Relaxed point defects in Mg3Ga3N5 (R3m)

Each is one defect in a periodic cell, named by the atoms that it adds and removes. Nearby atoms may have rearranged, and its site needn't be the most stable one. Unless it was free, the lattice is the bulk crystal's, which may come from another functional.

One N vacancy (Ga27Mg27N44, charge +3), relaxed in r2SCAN:
98
Lattice="-4.973 -8.6135 0 4.973 -8.6135 0 1.6577 -4.7853 13.6244" pbc="T T T"
N -4.968 -8.611 0
Mg -0.018 -13.433 0.891
Mg -1.698 -10.524 0.891
Mg 1.704 -10.5 0.908
Mg -3.32 -7.659 1.025
Mg 0.014 -7.622 0.991
Mg 3.3 -7.649 0.962
Mg -1.621 -4.789 0.989
Mg 1.631 -4.8 0.993
Mg -0.003 -1.928 0.962
N -0.022 -13.373 2.969
N -1.65 -10.55 2.97
N 1.644 -10.529 2.987
N 0.007 -7.649 3.047
N 3.293 -7.649 3.031
N -1.652 -4.774 3.043
N 1.644 -4.787 3.048
N -0.01 -1.93 3.029
N -3.323 -7.656 3.217
Ga -0.101 -17.281 3.484
Ga -1.67 -14.344 3.534
Ga 1.643 -14.238 3.476
Ga -3.316 -11.492 3.533
Ga 0.002 -11.479 3.533
Ga 3.3 -11.477 3.542
Ga -1.568 -8.677 3.477
Ga 1.652 -8.622 3.541
Ga -0.001 -5.736 3.569
Ga 1.664 -16.265 5.338
N 0.008 -17.222 5.606
N -1.644 -14.351 5.558
N 1.655 -14.347 5.584
N -3.305 -11.476 5.558
N 0.001 -11.484 5.56
N 3.318 -11.48 5.573
N -1.653 -8.62 5.593
N 1.663 -8.614 5.572
N 0 -5.743 5.585
Ga 3.315 -13.395 6.047
Ga 4.981 -10.532 6.045
Ga 0.004 -7.659 6.047
Ga 3.316 -7.647 6.045
Ga 1.667 -4.781 6.034
Ga 0 -13.397 6.054
Ga -1.656 -10.531 6.055
Ga 1.66 -10.527 6.069
N 0.011 -13.433 8.046
N 3.296 -13.436 8.043
N -1.679 -10.503 8.046
N 1.654 -10.531 8.046
N 4.994 -10.504 8.041
N -0.04 -7.657 8.044
N 3.346 -7.65 8.041
Mg 0.007 -5.74 8.047
N 1.655 -4.786 8.038
Mg -1.668 -14.35 8.075
Mg -3.315 -11.497 8.073
Mg -0.007 -11.491 8.092
Mg 3.323 -11.491 8.089
Mg 1.658 -8.607 8.09
Mg 0.013 -17.22 8.152
Mg 1.655 -14.38 8.184
Mg -1.678 -8.606 8.179
Ga -0.024 -13.396 10.073
Ga 3.348 -13.398 10.066
Ga -1.665 -10.55 10.071
Ga 1.66 -10.531 10.051
Ga 4.988 -10.549 10.064
Ga 0.019 -7.635 10.066
Ga 3.305 -7.635 10.066
Ga 1.657 -4.787 10.053
N 0.027 -17.212 10.438
N 3.298 -17.214 10.446
N 1.66 -14.377 10.447
N 1.663 -20.106 10.527
N -1.661 -14.351 10.527
N 4.984 -14.353 10.526
N -0.001 -11.487 10.524
N 3.323 -11.486 10.507
N 1.663 -8.612 10.507
Ga 1.661 -16.268 10.952
Mg 1.667 -20.129 12.621
Mg -0.16 -17.32 12.589
Mg 3.469 -17.318 12.608
Mg -1.678 -14.335 12.621
Mg 4.998 -14.343 12.612
Mg 1.657 -14.181 12.607
Mg -0.002 -11.488 12.638
Mg 3.312 -11.48 12.612
Mg 1.662 -8.62 12.612
N 1.649 -16.275 13.108
N -0.003 -13.386 13.612
N 3.315 -13.386 13.573
N -1.648 -10.537 13.612
N 1.657 -10.528 13.578
N 4.961 -10.534 13.572
N 0.011 -7.663 13.571
N 3.303 -7.664 13.571

One N vacancy (Ga27Mg27N44, charge -3), loosely relaxed in r2SCAN:
98
Lattice="-4.973 -8.6135 0 4.973 -8.6135 0 1.6577 -4.7853 13.6244" pbc="T T T"
Mg -0.016 -13.389 0.932
Mg -1.656 -10.55 0.927
Mg 1.65 -10.533 0.934
Mg -3.327 -7.664 0.922
Mg 0.007 -7.66 0.917
Mg 3.312 -7.658 0.94
Mg -1.656 -4.778 0.918
Mg 1.67 -4.781 0.935
Mg -0.002 -1.919 0.939
N -0.002 -13.391 2.989
N -1.657 -10.53 2.985
N 1.65 -10.529 2.987
N -3.314 -7.654 2.979
N 0.001 -7.653 2.975
N 3.313 -7.659 2.992
N -1.657 -4.783 2.977
N 1.652 -4.786 2.992
N -0.006 -1.913 2.991
Ga 0.001 -17.226 3.522
Ga -1.657 -14.354 3.518
Ga 1.657 -14.348 3.515
Ga -3.316 -11.484 3.52
Ga -0.004 -11.482 3.538
Ga 3.309 -11.483 3.52
Ga -1.652 -8.616 3.514
Ga 1.655 -8.616 3.52
Ga -0.001 -5.741 3.525
N 0.012 -17.222 5.512
N -1.65 -14.349 5.512
N 1.664 -14.339 5.508
N -3.307 -11.482 5.514
N 3.31 -11.481 5.513
N -1.64 -8.619 5.506
N 1.661 -8.62 5.511
N 0.006 -5.743 5.539
N 0 -11.484 5.556
Ga 1.684 -16.256 6.044
Ga 0 -13.414 6.085
Ga 3.309 -13.383 6.064
Ga -1.672 -10.519 6.087
Ga 1.668 -10.52 6.089
Ga 4.974 -10.534 6.061
Ga 0.011 -7.677 6.068
Ga 3.313 -7.652 6.058
Ga 1.681 -4.773 6.072
Mg 0.024 -17.216 8.047
N 1.67 -16.258 7.973
N -0.009 -13.412 8.042
N 3.314 -13.389 8.018
N -1.684 -10.522 8.044
N 1.649 -10.53 8.042
N 4.963 -10.511 8.001
N 0.008 -7.668 8.019
N 3.329 -7.673 7.994
N 1.668 -4.783 8.022
Mg -0.018 -11.488 8.143
Mg 0.006 -5.744 8.092
Mg 1.662 -14.373 8.236
Mg -1.662 -14.401 8.267
Mg -3.359 -11.472 8.27
Mg 3.336 -11.464 8.258
Mg -1.676 -8.595 8.251
Mg 1.691 -8.603 8.264
Ga -0.004 -13.404 10.107
Ga 3.331 -13.405 10.074
Ga -1.674 -10.522 10.11
Ga 1.639 -10.537 10.109
Ga 0.007 -7.651 10.086
Ga 1.666 -4.788 10.1
Ga 1.492 -16.348 10.251
Ga 4.946 -10.317 10.303
Ga 3.516 -7.79 10.291
N 1.677 -20.138 10.505
N 3.378 -17.224 10.491
N 4.98 -14.356 10.508
N -1.672 -14.323 10.503
N 1.692 -14.285 10.486
N -0.017 -11.489 10.513
N 3.259 -11.549 10.486
N 1.593 -8.631 10.493
Mg 0.004 -17.238 12.455
Mg 1.64 -20.083 12.57
Mg 3.297 -17.224 12.561
Mg -1.649 -14.383 12.568
Mg 1.654 -14.377 12.56
Mg 4.977 -14.359 12.591
Mg -0.002 -11.488 12.588
Mg 3.336 -11.463 12.561
Mg 1.691 -8.613 12.561
N 0 -13.404 13.544
N 3.319 -13.403 13.543
N -1.66 -10.528 13.546
N 1.661 -10.529 13.539
N 0.001 -7.656 13.546
N 1.661 -16.271 13.576
N 4.975 -10.537 13.606
N 3.313 -7.656 13.596
N 1.654 -4.791 13.55

One N vacancy (Ga27Mg27N44, charge -1), relaxed in r2SCAN:
98
Lattice="-4.973 -8.6135 0 4.973 -8.6135 0 1.6577 -4.7853 13.6244" pbc="T T T"
Mg -3.321 -7.658 0.933
Mg -0.003 -1.919 0.95
Mg -0.01 -13.408 0.972
Mg -1.673 -10.528 0.972
Mg 1.665 -10.52 0.993
Mg 3.309 -7.653 0.951
Mg 0.003 -7.638 0.955
Mg -1.643 -4.788 0.954
Mg 1.642 -4.792 0.971
N -0.02 -13.391 3.018
N -1.667 -10.541 3.017
N -3.325 -7.657 2.977
N 0.004 -7.643 3.007
N 3.297 -7.648 3.006
N -1.651 -4.778 3.006
N 1.649 -4.785 3.041
N -0.007 -1.928 3.005
N 1.651 -10.524 3.057
Ga -0.013 -17.231 3.484
Ga -1.662 -14.356 3.536
Ga 1.652 -14.35 3.482
Ga -3.324 -11.481 3.536
Ga -0.013 -11.486 3.546
Ga 3.317 -11.486 3.542
Ga -1.66 -8.614 3.482
Ga 1.651 -8.6 3.544
Ga -0.009 -5.74 3.541
N -0.027 -17.25 5.454
N 1.667 -14.319 5.451
N -1.617 -8.633 5.45
N -1.648 -14.363 5.571
N -3.314 -11.477 5.572
N -0.003 -11.491 5.584
N 3.324 -11.49 5.58
N 1.661 -8.604 5.581
N -0.003 -5.747 5.573
Ga 1.667 -16.272 6.011
Ga 0.038 -13.419 6.041
Ga 3.286 -13.415 6.044
Ga -1.652 -10.492 6.042
Ga 4.97 -10.495 6.043
Ga -0.027 -7.679 6.045
Ga 3.35 -7.682 6.043
Ga 1.661 -4.786 6.041
Ga 1.659 -10.527 6.055
N 0.065 -13.456 8.04
N 3.247 -13.457 8.042
N 1.655 -10.529 8.035
N -1.674 -10.443 8.04
N 4.987 -10.441 8.042
N -0.083 -7.688 8.042
N 3.398 -7.687 8.041
N 1.655 -4.787 8.039
Mg 0.223 -17.099 8.091
Mg 1.656 -14.611 8.091
Mg -1.643 -14.365 8.087
Mg -3.315 -11.468 8.087
Mg -0.022 -11.499 8.075
Mg 3.336 -11.497 8.08
Mg 1.66 -8.59 8.08
Mg -1.876 -8.489 8.097
Mg -0.015 -5.753 8.091
Ga 1.658 -10.528 10.037
Ga 1.66 -16.267 10.128
Ga 0.038 -13.409 10.064
Ga 3.285 -13.407 10.068
Ga -1.648 -10.492 10.065
Ga 4.966 -10.493 10.067
Ga -0.021 -7.679 10.068
Ga 3.344 -7.68 10.066
Ga 1.661 -4.785 10.066
N 1.66 -20.09 10.502
N -1.647 -14.358 10.503
N 4.97 -14.357 10.503
N -0.003 -11.486 10.488
N 3.322 -11.485 10.493
N 1.661 -8.608 10.491
N -0.041 -17.253 10.638
N 3.363 -17.25 10.639
N 1.663 -14.302 10.641
Mg 1.657 -20.089 12.603
Mg -1.649 -14.362 12.602
Mg 4.964 -14.361 12.607
Mg 0 -11.486 12.592
Mg 3.321 -11.482 12.595
Mg 1.663 -8.612 12.594
Mg -0.007 -17.232 12.666
Mg 3.32 -17.224 12.668
Mg 1.664 -14.353 12.669
N 1.657 -16.269 13.621
N -0.004 -13.396 13.587
N 3.321 -13.395 13.591
N -1.658 -10.531 13.587
N 1.658 -10.527 13.552
N 4.97 -10.534 13.589
N 0.004 -7.652 13.59
N 3.308 -7.655 13.588
N 1.654 -4.787 13.55

One N vacancy (Ga27Mg27N44, charge +2, atomic moments summing to 0.4 μB), loosely relaxed in r2SCAN:
98
Lattice="-4.973 -8.6135 0 4.973 -8.6135 0 1.6577 -4.7853 13.6244" pbc="T T T"
Mg -0.017 -13.427 0.895
Mg -1.693 -10.526 0.895
Mg 1.701 -10.501 0.917
Mg -3.321 -7.658 1.023
Mg 0.014 -7.62 0.987
Mg 3.301 -7.65 0.959
Mg -1.619 -4.789 0.986
Mg 1.63 -4.8 0.997
Mg -0.003 -1.927 0.959
N -0.022 -13.371 2.965
N -1.65 -10.551 2.966
N 1.646 -10.528 2.995
N 0.009 -7.645 3.035
N 3.292 -7.647 3.02
N -1.647 -4.773 3.033
N -0.009 -1.931 3.019
N 1.646 -4.786 3.055
N -3.324 -7.655 3.197
Ga -0.093 -17.275 3.488
Ga -1.664 -14.347 3.536
Ga 1.645 -14.249 3.474
Ga -3.316 -11.486 3.536
Ga -0.001 -11.479 3.538
Ga 3.306 -11.48 3.544
Ga -1.578 -8.668 3.475
Ga 1.652 -8.614 3.543
Ga -0.004 -5.738 3.572
Ga 1.663 -16.267 5.396
N 1.654 -14.335 5.531
N -1.642 -8.627 5.535
N -0.007 -17.23 5.55
N -1.64 -14.354 5.563
N -3.306 -11.47 5.564
N 0 -11.485 5.564
N 3.321 -11.483 5.576
N 1.663 -8.612 5.574
N -0.003 -5.747 5.59
Ga 1.667 -4.78 6.033
Ga 0.015 -13.402 6.064
Ga 3.3 -13.403 6.056
Ga -1.652 -10.514 6.065
Ga 1.661 -10.527 6.069
Ga 4.977 -10.515 6.055
Ga -0.009 -7.671 6.057
Ga 3.327 -7.659 6.054
N 0.041 -13.444 8.047
N 3.267 -13.449 8.045
N -1.675 -10.47 8.048
N 1.655 -10.531 8.044
N 4.991 -10.471 8.043
N -0.066 -7.677 8.045
N 3.372 -7.669 8.043
Mg -0.004 -5.747 8.045
N 1.655 -4.786 8.037
Mg -1.656 -14.356 8.07
Mg -3.314 -11.483 8.069
Mg -0.012 -11.494 8.086
Mg 3.329 -11.494 8.085
Mg 1.658 -8.601 8.085
Mg 0.128 -17.152 8.156
Mg 1.654 -14.513 8.183
Mg -1.795 -8.539 8.18
Ga 1.66 -10.531 10.043
Ga -0.008 -13.4 10.06
Ga 3.33 -13.403 10.055
Ga -1.66 -10.537 10.059
Ga 4.984 -10.536 10.056
Ga 0.006 -7.649 10.055
Ga 3.315 -7.648 10.055
Ga 1.657 -4.788 10.05
N 1.663 -20.103 10.521
N 0.014 -17.221 10.491
N 3.306 -17.223 10.5
N -1.657 -14.354 10.521
N 1.659 -14.366 10.499
N 4.978 -14.357 10.519
N -0.001 -11.488 10.52
N 3.323 -11.488 10.504
N 1.662 -8.611 10.505
Ga 1.658 -16.269 10.928
Mg 1.667 -20.125 12.614
Mg -0.153 -17.315 12.601
Mg 3.46 -17.311 12.618
Mg -1.675 -14.337 12.614
Mg 4.994 -14.346 12.605
Mg 1.658 -14.191 12.617
Mg -0.004 -11.489 12.629
Mg 3.316 -11.481 12.606
Mg 1.663 -8.617 12.605
N 1.648 -16.275 13.158
N -3.311 -13.396 13.613
N -0.005 -13.385 13.612
N 3.317 -13.387 13.576
N -1.648 -10.539 13.612
N 1.658 -10.528 13.573
N 4.961 -10.535 13.577
N 0.012 -7.661 13.575
N 3.301 -7.663 13.576

One N vacancy (Ga27Mg27N44, charge -2, atomic moments summing to 0.7 μB), loosely relaxed in r2SCAN:
98
Lattice="-4.973 -8.6135 0 4.973 -8.6135 0 1.6577 -4.7853 13.6244" pbc="T T T"
Mg -0.023 -13.391 0.928
Mg -1.666 -10.544 0.936
Mg 1.642 -10.535 0.937
Mg -3.33 -7.663 0.937
Mg -0.001 -7.66 0.931
Mg 3.309 -7.655 0.944
Mg -1.664 -4.782 0.934
Mg 1.656 -4.782 0.943
Mg -0.009 -1.914 0.952
N -0.005 -13.391 2.994
N -1.657 -10.529 3
N 1.648 -10.529 2.995
N -3.322 -7.656 2.999
N -0.007 -7.653 2.993
N 3.309 -7.657 3.002
N -1.665 -4.785 2.996
N 1.647 -4.788 3.003
N -0.009 -1.912 3.01
Ga -0.006 -17.225 3.532
Ga -1.661 -14.351 3.52
Ga 1.649 -14.352 3.521
Ga -3.317 -11.485 3.52
Ga -0.003 -11.483 3.541
Ga 3.306 -11.484 3.524
Ga -1.66 -8.615 3.521
Ga 1.65 -8.615 3.521
Ga -0.009 -5.741 3.532
N 0.007 -17.226 5.544
N 1.66 -14.35 5.531
N -1.651 -14.345 5.519
N -3.301 -11.485 5.523
N 3.315 -11.485 5.528
N -1.65 -8.618 5.529
N 1.66 -8.618 5.52
N 0.011 -11.484 5.564
N -0.001 -5.744 5.554
Ga 1.677 -16.262 6.051
Ga -0.001 -13.412 6.081
Ga 3.303 -13.386 6.066
Ga -1.661 -10.525 6.076
Ga 1.678 -10.515 6.086
Ga 4.983 -10.549 6.052
Ga 0.01 -7.677 6.063
Ga 3.3 -7.64 6.054
Ga 1.675 -4.778 6.059
Mg -0.01 -17.227 7.977
N 1.654 -16.283 8.025
N -0.004 -13.407 8.045
N 3.303 -13.393 8.035
N -1.654 -10.534 8.041
N 1.675 -10.519 8.048
N 4.988 -10.521 8.017
N 0.004 -7.667 8.026
N 3.321 -7.651 8.008
N 1.653 -4.79 8.016
Mg 0.016 -11.485 8.116
Mg -0.006 -5.746 8.066
Mg -1.664 -14.374 8.233
Mg 1.655 -14.381 8.217
Mg -3.322 -11.486 8.216
Mg 3.35 -11.469 8.237
Mg -1.664 -8.613 8.209
Mg 1.687 -8.595 8.245
Ga -0.006 -13.392 10.098
Ga 3.327 -13.406 10.077
Ga -1.641 -10.54 10.093
Ga 1.667 -10.522 10.103
Ga 0.003 -7.647 10.078
Ga 1.644 -4.792 10.077
Ga 1.532 -16.399 10.152
Ga 5.067 -10.347 10.205
Ga 3.475 -7.694 10.261
N 1.71 -20.15 10.495
N 3.366 -17.239 10.49
N 4.971 -14.358 10.519
N -1.684 -14.283 10.503
N 1.67 -14.337 10.49
N 0.02 -11.483 10.522
N 3.315 -11.505 10.492
N 1.615 -8.614 10.5
Mg -0.025 -17.225 12.491
Mg 1.648 -20.091 12.572
Mg 3.3 -17.23 12.568
Mg -1.66 -14.371 12.578
Mg 1.648 -14.373 12.571
Mg 4.972 -14.359 12.602
Mg -0.002 -11.487 12.601
Mg 3.328 -11.473 12.575
Mg 1.672 -8.607 12.58
N 1.645 -16.275 13.548
N 3.31 -13.403 13.549
N 1.656 -10.528 13.548
N -0.005 -13.404 13.552
N -1.665 -10.529 13.553
N 4.965 -10.528 13.575
N -0.009 -7.657 13.555
N 3.302 -7.655 13.601
N 1.648 -4.788 13.561

One N vacancy (Ga27Mg27N44, charge -4, atomic moments summing to 0.5 μB), loosely relaxed in r2SCAN:
98
Lattice="-4.973 -8.6135 0 4.973 -8.6135 0 1.6577 -4.7853 13.6244" pbc="T T T"
N -1.65 -14.368 0.04
N -3.321 -11.476 0.041
N 0.022 -11.474 0.038
Mg 1.662 -10.524 0.943
Mg -3.324 -7.663 0.901
Mg 0.013 -7.658 0.907
Mg 3.313 -7.661 0.934
Mg -1.652 -4.773 0.907
Mg -0.005 -1.915 0.936
Mg 0.006 -13.391 0.963
Mg -1.648 -10.527 0.962
Mg 1.655 -4.787 0.958
N -3.309 -7.652 2.948
N 0.001 -13.389 3
N -1.654 -10.528 3
N 1.649 -10.529 2.986
N 3.301 -7.662 2.973
N -0.004 -7.647 2.961
N -1.656 -4.789 2.962
N 1.644 -4.793 2.997
N -0.014 -1.924 2.975
Ga -0.001 -17.228 3.48
Ga -1.659 -14.355 3.506
Ga 1.658 -14.351 3.509
Ga -3.316 -11.487 3.507
Ga -0.002 -11.481 3.549
Ga 3.302 -11.49 3.515
Ga -1.653 -8.613 3.509
Ga 1.645 -8.617 3.513
Ga -0.006 -5.742 3.534
N 0.014 -17.225 5.429
N -1.646 -14.341 5.482
N 1.663 -14.339 5.487
N -3.295 -11.487 5.484
N 3.298 -11.492 5.49
N -1.64 -8.619 5.486
N 1.648 -8.626 5.487
N 0.001 -11.485 5.57
N 0.003 -5.745 5.55
Ga 1.66 -16.27 6.025
Ga 4.977 -10.522 6.012
Ga 3.33 -7.66 6.01
Ga 0.003 -13.428 6.084
Ga 3.293 -13.384 6.071
Ga -1.68 -10.511 6.084
Ga 1.677 -10.515 6.087
Ga 0.006 -7.691 6.075
Ga 1.695 -4.768 6.068
N 1.645 -16.274 7.91
N 4.961 -10.522 7.894
N 3.322 -7.67 7.89
N -0.007 -13.418 8.043
N 3.3 -13.394 8.023
N -1.685 -10.517 8.045
N 1.655 -10.525 8.045
N 0 -7.676 8.025
N 1.676 -4.778 8.021
Mg 0 -17.232 8.136
Mg -0.016 -11.488 8.114
Mg 0.006 -5.743 8.065
Mg -1.658 -14.429 8.277
Mg 1.655 -14.413 8.272
Mg -3.378 -11.456 8.274
Mg 3.356 -11.456 8.262
Mg -1.71 -8.581 8.278
Mg 1.712 -8.588 8.273
Ga -0.005 -13.4 10.103
Ga 3.329 -13.4 10.073
Ga -1.672 -10.522 10.105
Ga 1.643 -10.534 10.101
Ga 0.009 -7.653 10.083
Ga 1.669 -4.784 10.092
Ga 1.409 -16.4 10.385
Ga 4.946 -10.221 10.364
Ga 3.603 -7.844 10.376
N 1.668 -20.128 10.5
N 3.372 -17.223 10.495
N 4.981 -14.354 10.506
N -1.67 -14.329 10.501
N 1.69 -14.289 10.488
N -0.014 -11.486 10.514
N 3.271 -11.537 10.489
N 1.603 -8.627 10.496
Mg 1.63 -20.059 12.565
Mg 0.014 -17.225 12.583
Mg 3.278 -17.217 12.565
Mg -1.633 -14.406 12.564
Mg 1.648 -14.396 12.562
Mg 4.98 -14.357 12.581
Mg 0.003 -11.483 12.58
Mg 3.35 -11.444 12.559
Mg 1.715 -8.608 12.56
N 0.005 -13.401 13.541
N 3.323 -13.399 13.533
N -1.657 -10.524 13.542
N 1.664 -10.526 13.537
N 0.005 -7.652 13.537
N 1.657 -4.788 13.538

One Mg vacancy (Ga27Mg26N45, charge -2), relaxed in r2SCAN:
98
Lattice="-4.973 -8.6135 0 4.973 -8.6135 0 1.6577 -4.7853 13.6244" pbc="T T T"
Mg -3.319 -7.66 0.928
Mg 3.31 -7.656 0.944
Mg -0.002 -1.92 0.943
Mg 0.012 -13.412 0.982
Mg -1.662 -10.511 0.981
Mg 1.66 -10.526 0.961
Mg 0.004 -7.663 0.952
Mg -1.661 -4.78 0.952
Mg 1.647 -4.793 0.987
N -0.002 -13.405 3.041
N -1.667 -10.521 3.04
N 1.659 -10.523 3.028
N -3.315 -7.653 2.98
N -0.003 -7.657 3.028
N 3.304 -7.655 2.991
N -1.665 -4.783 3.028
N 1.654 -4.785 3.049
N -0.007 -1.922 2.99
Ga -0.004 -17.229 3.504
Ga -0.003 -11.482 3.541
Ga -1.659 -14.375 3.566
Ga 1.657 -14.374 3.563
Ga -3.334 -11.473 3.564
Ga 3.324 -11.475 3.563
Ga -1.676 -8.6 3.562
Ga 1.668 -8.605 3.564
Ga -0.006 -5.741 3.553
N 0.009 -17.227 5.451
N -1.644 -14.378 5.579
N 1.661 -14.376 5.575
N -3.323 -11.467 5.577
N 0.007 -11.485 5.56
N 3.335 -11.469 5.575
N -1.671 -8.606 5.574
N 1.683 -8.61 5.577
N 0.005 -5.742 5.572
Ga 0.007 -13.407 6.053
Ga 3.313 -13.392 6.061
Ga -1.657 -10.523 6.053
Ga 1.668 -10.526 6.056
Ga 0.006 -7.665 6.06
Ga 1.672 -4.779 6.056
Ga 1.567 -16.327 6.17
Ga 4.978 -10.414 6.172
Ga 3.422 -7.717 6.17
N 0.001 -13.398 8.036
N 3.306 -13.396 8.039
N -1.654 -10.532 8.036
N 1.652 -10.535 8.036
N 0 -7.671 8.039
N 3.359 -7.687 8.049
N 1.666 -4.783 8.037
N 1.612 -16.3 8.05
Mg -1.65 -14.388 8.086
Mg 1.654 -14.388 8.091
Mg -3.336 -11.467 8.09
Mg -0.001 -11.489 8.089
Mg 3.338 -11.468 8.099
N 4.971 -10.478 8.051
Mg -1.683 -8.607 8.091
Mg 1.687 -8.609 8.087
Mg 0.002 -5.745 8.096
Ga 1.552 -16.336 9.945
Ga 4.978 -10.4 9.944
Ga 3.436 -7.728 9.941
Ga 0.005 -13.412 10.05
Ga 1.668 -10.526 10.049
Ga 1.679 -4.78 10.049
Ga 3.307 -13.396 10.051
Ga -1.661 -10.525 10.05
Ga 0.007 -7.676 10.05
N 1.652 -20.083 10.498
N 3.302 -17.226 10.502
N -1.642 -14.378 10.498
N 1.656 -14.377 10.502
N 4.98 -14.358 10.496
N 0.005 -11.487 10.509
N 3.33 -11.472 10.499
N 1.683 -8.616 10.502
N 0.008 -17.229 10.676
Mg 1.644 -20.083 12.581
Mg 3.299 -17.221 12.59
Mg -1.647 -14.382 12.58
Mg 1.659 -14.379 12.59
Mg 4.975 -14.36 12.583
Mg 0.009 -11.484 12.594
Mg 3.333 -11.469 12.587
Mg 1.684 -8.612 12.587
Mg 0.004 -17.228 12.677
N 1.657 -4.789 13.546
N 1.663 -16.269 13.617
N 0.003 -13.402 13.558
N 3.318 -13.401 13.551
N -1.658 -10.527 13.559
N 1.661 -10.528 13.57
N 4.974 -10.531 13.608
N 0.001 -7.658 13.553
N 3.315 -7.657 13.607

One Mg vacancy (Ga27Mg26N45, charge -1, atomic moments summing to 0.7 μB), relaxed in r2SCAN:
98
Lattice="-4.973 -8.6135 0 4.973 -8.6135 0 1.6577 -4.7853 13.6244" pbc="T T T"
Mg -3.315 -7.659 0.93
Mg 3.31 -7.655 0.942
Mg 0 -1.922 0.944
Mg 0.014 -13.412 0.982
Mg -1.66 -10.511 0.982
Mg 1.66 -10.527 0.961
Mg 0.006 -7.662 0.953
Mg -1.658 -4.781 0.954
Mg 1.646 -4.794 0.988
N 0 -13.404 3.048
N -1.664 -10.521 3.046
N 1.662 -10.522 3.034
N -3.313 -7.652 2.99
N -0.003 -7.659 3.034
N 3.304 -7.654 2.993
N -1.666 -4.782 3.036
N -0.006 -1.922 2.996
N 1.654 -4.784 3.053
Ga -0.007 -17.227 3.488
Ga 0.002 -11.481 3.538
Ga -0.005 -5.742 3.547
Ga -1.66 -14.372 3.558
Ga 1.656 -14.37 3.551
Ga -3.331 -11.474 3.555
Ga 3.325 -11.475 3.556
Ga -1.671 -8.602 3.551
Ga 1.669 -8.604 3.558
N 0.01 -17.225 5.448
N -1.647 -14.375 5.578
N 1.659 -14.38 5.588
N -3.323 -11.469 5.578
N 0.014 -11.483 5.562
N 3.341 -11.468 5.585
N -1.671 -8.608 5.585
N 1.686 -8.604 5.582
N 0 -5.745 5.573
Ga 3.314 -13.393 6.049
Ga -1.653 -10.535 6.049
Ga 1.666 -4.784 6.049
Ga 1.581 -16.322 6.084
Ga -0.003 -13.401 6.051
Ga 1.671 -10.519 6.056
Ga 4.985 -10.424 6.125
Ga 0.008 -7.665 6.051
Ga 3.417 -7.706 6.151
N 1.544 -16.352 8.047
N -0.015 -13.394 8.037
N 3.288 -13.406 8.038
N -1.647 -10.55 8.037
N 1.667 -10.521 8.037
N 5 -10.417 8.045
N -0.026 -7.673 8.039
N 3.393 -7.684 8.048
N 1.646 -4.783 8.038
Mg -1.664 -14.378 8.087
Mg 1.619 -14.389 8.09
Mg -3.326 -11.472 8.088
Mg 0.018 -11.485 8.084
Mg 3.352 -11.455 8.09
Mg -1.691 -8.641 8.092
Mg 1.691 -8.592 8.086
Mg -0.008 -5.749 8.095
Ga 1.566 -16.332 10.029
Ga 1.673 -10.519 10.046
Ga 4.984 -10.415 9.98
Ga 3.426 -7.716 9.958
Ga -0.007 -13.404 10.052
Ga 3.309 -13.395 10.058
Ga -1.653 -10.541 10.055
Ga 0.007 -7.673 10.057
Ga 1.669 -4.786 10.057
N 1.651 -20.087 10.498
N 3.298 -17.229 10.49
N -1.647 -14.375 10.5
N 1.655 -14.382 10.485
N 4.973 -14.361 10.496
N 0.016 -11.486 10.512
N 3.339 -11.471 10.488
N 1.684 -8.609 10.496
N 0.007 -17.231 10.671
Mg 1.648 -20.087 12.592
Mg 3.305 -17.224 12.598
Mg -1.649 -14.379 12.591
Mg 1.659 -14.375 12.596
Mg 4.976 -14.361 12.591
Mg 0.012 -11.483 12.603
Mg 3.334 -11.47 12.592
Mg 1.684 -8.611 12.594
Mg 0.002 -17.229 12.685
N 3.317 -13.401 13.548
N 1.663 -16.27 13.61
N 0.006 -13.403 13.558
N -1.655 -10.527 13.56
N 1.664 -10.528 13.569
N 4.976 -10.53 13.605
N 0.002 -7.659 13.553
N 3.317 -7.658 13.608
N 1.658 -4.789 13.551
